Relaxed structures from a DFT study of Zn on Mo's site in free-standing monolayer 2H-MoS2

They can include metastable forms and reference structures, such as a clean host or a free molecule. Learned potentials proposed many of the starting structures, and made any amorphous part.

A slab (Mo35S72Zn, net moment 2 μB), relaxed in rev-vdW-DF2:
108
Lattice="19.0201 0 0 -9.5101 16.4719 0 0 0 19" pbc="T T F"
S 3.154 1.822 7.943
S 6.342 1.833 7.929
S 9.512 1.832 7.932
S 12.68 1.833 7.934
S 15.866 1.821 7.948
S -0.001 1.95 7.917
S -1.596 4.619 7.932
S 1.596 4.62 7.929
S 4.759 4.574 7.928
S 7.927 4.576 7.93
S 11.095 4.575 7.933
S 14.262 4.573 7.933
S -3.173 7.33 7.93
S 0 7.34 7.927
S 3.173 7.331 7.927
S 6.342 7.319 7.929
S 9.511 7.319 7.931
S 12.679 7.318 7.931
S -4.747 10.057 7.928
S -1.582 10.067 7.928
S 1.583 10.067 7.928
S 4.747 10.058 7.928
S 7.928 10.063 7.929
S 11.093 10.063 7.929
S -6.306 12.778 7.928
S -3.152 12.801 7.926
S 0.001 12.808 7.929
S 3.153 12.802 7.928
S 6.305 12.779 7.93
S 9.509 12.829 7.942
S -7.818 15.494 7.911
S -4.709 15.543 7.927
S 4.71 15.544 7.932
S 7.818 15.496 7.915
S -1.573 15.554 7.929
S 1.576 15.554 7.931
Mo 6.362 0.001 9.498
Mo 9.51 0.001 9.501
Mo 12.659 0.001 9.503
Mo 4.756 2.745 9.498
Mo 7.927 2.746 9.499
Mo 11.094 2.746 9.502
Mo 14.265 2.745 9.504
Mo -1.582 2.81 9.504
Mo 1.583 2.809 9.501
Mo -3.181 5.508 9.502
Mo 0 5.523 9.5
Mo 3.182 5.508 9.498
Mo 6.342 5.491 9.498
Mo 9.51 5.49 9.499
Mo 12.679 5.491 9.501
Mo -4.756 8.235 9.5
Mo -1.585 8.244 9.499
Mo 1.586 8.244 9.498
Mo 4.756 8.235 9.498
Mo 7.926 8.234 9.498
Mo 11.095 8.234 9.499
Mo -6.33 10.962 9.498
Mo -3.163 10.976 9.499
Mo 0 10.981 9.499
Mo 3.163 10.976 9.499
Mo 6.33 10.961 9.499
Mo 9.51 10.981 9.498
Mo -7.868 13.696 9.497
Mo -4.727 13.71 9.498
Mo -1.577 13.722 9.499
Mo 1.578 13.722 9.501
Mo 4.727 13.71 9.502
Mo 7.868 13.696 9.5
Mo -6.285 16.437 9.498
Mo 6.286 16.437 9.502
Zn -9.503 16.466 9.496
S 3.156 1.821 11.055
S 6.341 1.833 11.068
S 9.509 1.832 11.069
S 12.678 1.834 11.073
S 15.866 1.821 11.06
S 0.001 1.954 11.089
S -1.595 4.623 11.072
S 1.598 4.622 11.07
S 4.759 4.574 11.067
S 7.926 4.576 11.067
S 11.093 4.577 11.069
S 14.262 4.575 11.072
S -3.173 7.332 11.071
S 0.001 7.341 11.072
S 3.174 7.331 11.069
S 6.342 7.319 11.066
S 9.51 7.319 11.067
S 12.678 7.32 11.069
S -4.747 10.058 11.07
S -1.582 10.067 11.07
S 1.583 10.067 11.07
S 4.748 10.057 11.069
S 7.928 10.063 11.068
S 11.093 10.063 11.068
S -6.306 12.779 11.068
S -3.153 12.801 11.071
S 0 12.807 11.071
S 3.153 12.8 11.073
S 6.307 12.778 11.07
S 9.511 12.829 11.055
S -7.819 15.496 11.083
S -4.709 15.543 11.069
S 4.711 15.542 11.073
S 7.823 15.496 11.085
S -1.575 15.554 11.07
S 1.574 15.553 11.073

A slab (Mo35S72Zn, charge -1, net moment 3 μB), relaxed in rev-vdW-DF2:
108
Lattice="19.0201 0 0 -9.5101 16.4719 0 0 0 19" pbc="T T F"
S 3.156 1.823 7.949
S 6.341 1.83 7.936
S 9.51 1.83 7.937
S 12.68 1.829 7.936
S 15.865 1.821 7.949
S 0.001 1.93 7.919
S -1.592 4.62 7.927
S 1.592 4.62 7.927
S 4.755 4.576 7.936
S 7.925 4.575 7.938
S 11.095 4.575 7.938
S 14.265 4.576 7.936
S -3.171 7.333 7.933
S 0 7.341 7.932
S 3.171 7.333 7.933
S 6.34 7.321 7.937
S 9.51 7.321 7.938
S 12.68 7.321 7.937
S -4.745 10.06 7.933
S -1.581 10.069 7.933
S 1.581 10.069 7.933
S 4.745 10.06 7.933
S 7.924 10.066 7.937
S 11.096 10.066 7.936
S -6.305 12.783 7.928
S -3.153 12.801 7.933
S 0 12.807 7.933
S 3.152 12.802 7.933
S 6.305 12.783 7.928
S 9.511 12.828 7.949
S -7.837 15.505 7.917
S -4.712 15.541 7.928
S 4.713 15.54 7.928
S 7.835 15.505 7.917
S -1.574 15.551 7.934
S 1.574 15.551 7.934
Zn 19.017 0.002 9.492
Mo 4.755 2.746 9.503
Mo 7.926 2.744 9.504
Mo 11.095 2.744 9.504
Mo 14.265 2.745 9.503
Mo -1.589 2.816 9.502
Mo 1.59 2.817 9.502
Mo -3.175 5.512 9.503
Mo 0 5.521 9.502
Mo 3.175 5.512 9.503
Mo 6.34 5.492 9.504
Mo 9.51 5.491 9.504
Mo 12.681 5.492 9.504
Mo -4.753 8.237 9.504
Mo -1.585 8.246 9.503
Mo 1.585 8.246 9.503
Mo 4.753 8.237 9.504
Mo 7.924 8.236 9.504
Mo 11.096 8.236 9.504
Mo -6.324 10.967 9.503
Mo -3.161 10.976 9.504
Mo 0 10.981 9.504
Mo 3.161 10.976 9.504
Mo 6.324 10.966 9.504
Mo 9.51 10.981 9.503
Mo -7.866 13.687 9.501
Mo -4.728 13.711 9.503
Mo -1.576 13.721 9.505
Mo 1.576 13.721 9.504
Mo 4.728 13.711 9.503
Mo 7.867 13.687 9.501
Mo -6.276 16.442 9.501
Mo 6.277 16.441 9.501
Mo -3.149 16.465 9.504
Mo 0 16.469 9.505
Mo 3.149 16.465 9.504
S 3.155 1.822 11.055
S 6.34 1.83 11.071
S 9.51 1.83 11.072
S 12.681 1.83 11.071
S 15.867 1.821 11.055
S 0 1.932 11.083
S -1.591 4.619 11.077
S 1.592 4.619 11.077
S 4.754 4.576 11.07
S 7.925 4.575 11.071
S 11.096 4.575 11.071
S 14.266 4.575 11.07
S -3.17 7.332 11.074
S 0 7.34 11.074
S 3.17 7.332 11.074
S 6.34 7.321 11.071
S 9.51 7.321 11.071
S 12.68 7.321 11.071
S -4.746 10.06 11.074
S -1.581 10.068 11.075
S 1.581 10.068 11.075
S 4.745 10.06 11.074
S 7.925 10.067 11.071
S 11.096 10.067 11.071
S -6.307 12.785 11.077
S -3.154 12.802 11.075
S 0 12.807 11.076
S 3.153 12.802 11.075
S 6.306 12.785 11.077
S 9.51 12.83 11.055
S -7.841 15.51 11.08
S -4.715 15.541 11.078
S 4.715 15.541 11.078
S 7.842 15.509 11.08
S -1.575 15.551 11.075
S 1.575 15.551 11.075

A slab (Mo35S72Zn, charge -2, net moment 2 μB), relaxed in rev-vdW-DF2:
108
Lattice="19.0201 0 0 -9.5101 16.4719 0 0 0 19" pbc="T T F"
S 3.177 1.835 7.937
S 6.348 1.83 7.935
S 9.514 1.829 7.934
S 12.687 1.828 7.935
S -0.001 1.913 7.933
S -1.586 4.623 7.923
S 1.595 4.606 7.93
S 4.758 4.583 7.935
S 7.929 4.578 7.935
S 11.1 4.576 7.935
S 14.273 4.574 7.934
S -3.167 7.333 7.931
S 0.002 7.339 7.93
S 3.168 7.331 7.929
S 6.341 7.325 7.934
S 9.513 7.325 7.935
S 12.684 7.323 7.934
S -4.743 10.062 7.931
S -1.581 10.068 7.929
S 1.578 10.066 7.929
S 4.74 10.057 7.929
S 7.926 10.073 7.935
S 11.097 10.074 7.934
S -6.299 12.787 7.922
S -3.153 12.804 7.93
S -0.004 12.805 7.929
S 3.143 12.796 7.928
S 6.291 12.776 7.922
S -7.853 15.513 7.931
S 1.569 15.548 7.929
S 4.701 15.532 7.923
S 7.805 15.487 7.912
S -4.723 15.55 7.929
S -1.577 15.55 7.929
S 15.879 1.812 7.956
S 9.509 12.846 7.955
Mo 3.233 0.009 9.501
Mo 7.932 2.746 9.501
Mo 11.1 2.743 9.5
Mo 14.274 2.743 9.501
Mo -1.567 2.826 9.501
Mo 1.623 2.795 9.502
Mo 4.764 2.751 9.501
Mo -3.169 5.514 9.501
Mo 0.002 5.521 9.501
Mo 3.173 5.515 9.501
Mo 6.344 5.496 9.5
Mo 9.514 5.493 9.5
Mo 12.686 5.492 9.501
Mo -4.749 8.239 9.501
Mo -1.582 8.247 9.501
Mo 1.584 8.246 9.501
Mo 4.75 8.236 9.5
Mo 7.926 8.241 9.5
Mo 11.099 8.241 9.5
Mo -6.319 10.971 9.501
Mo -3.159 10.978 9.501
Mo -0.002 10.98 9.501
Mo 3.155 10.973 9.5
Mo 6.316 10.963 9.5
Mo 9.513 10.99 9.5
Mo -7.845 13.702 9.5
Mo -4.727 13.713 9.501
Mo -1.577 13.721 9.501
Mo 1.57 13.718 9.5
Mo 4.714 13.703 9.5
Mo 7.843 13.676 9.5
Mo 6.255 16.427 9.5
Zn 9.466 16.446 9.502
Mo -3.148 16.462 9.501
Mo -0.002 16.467 9.5
Mo 3.143 16.46 9.5
S 15.879 1.812 11.046
S 9.509 12.846 11.045
S 3.178 1.835 11.065
S 6.348 1.83 11.066
S 9.514 1.829 11.067
S 12.687 1.827 11.066
S -0.001 1.915 11.072
S -1.586 4.623 11.079
S 1.595 4.607 11.073
S 4.759 4.583 11.067
S 7.929 4.578 11.066
S 11.1 4.576 11.066
S 14.272 4.574 11.067
S -3.167 7.334 11.071
S 0.002 7.339 11.072
S 3.168 7.331 11.072
S 6.342 7.325 11.067
S 9.513 7.325 11.065
S 12.684 7.323 11.067
S -4.743 10.062 11.071
S -1.581 10.068 11.073
S 1.578 10.066 11.072
S 4.74 10.057 11.071
S 7.926 10.073 11.066
S 11.097 10.074 11.067
S -6.299 12.787 11.079
S -3.153 12.804 11.071
S -0.004 12.805 11.072
S 3.143 12.796 11.073
S 6.291 12.777 11.078
S -7.853 15.513 11.07
S 1.569 15.548 11.071
S 4.701 15.532 11.078
S 7.805 15.488 11.088
S -4.723 15.55 11.072
S -1.577 15.55 11.072
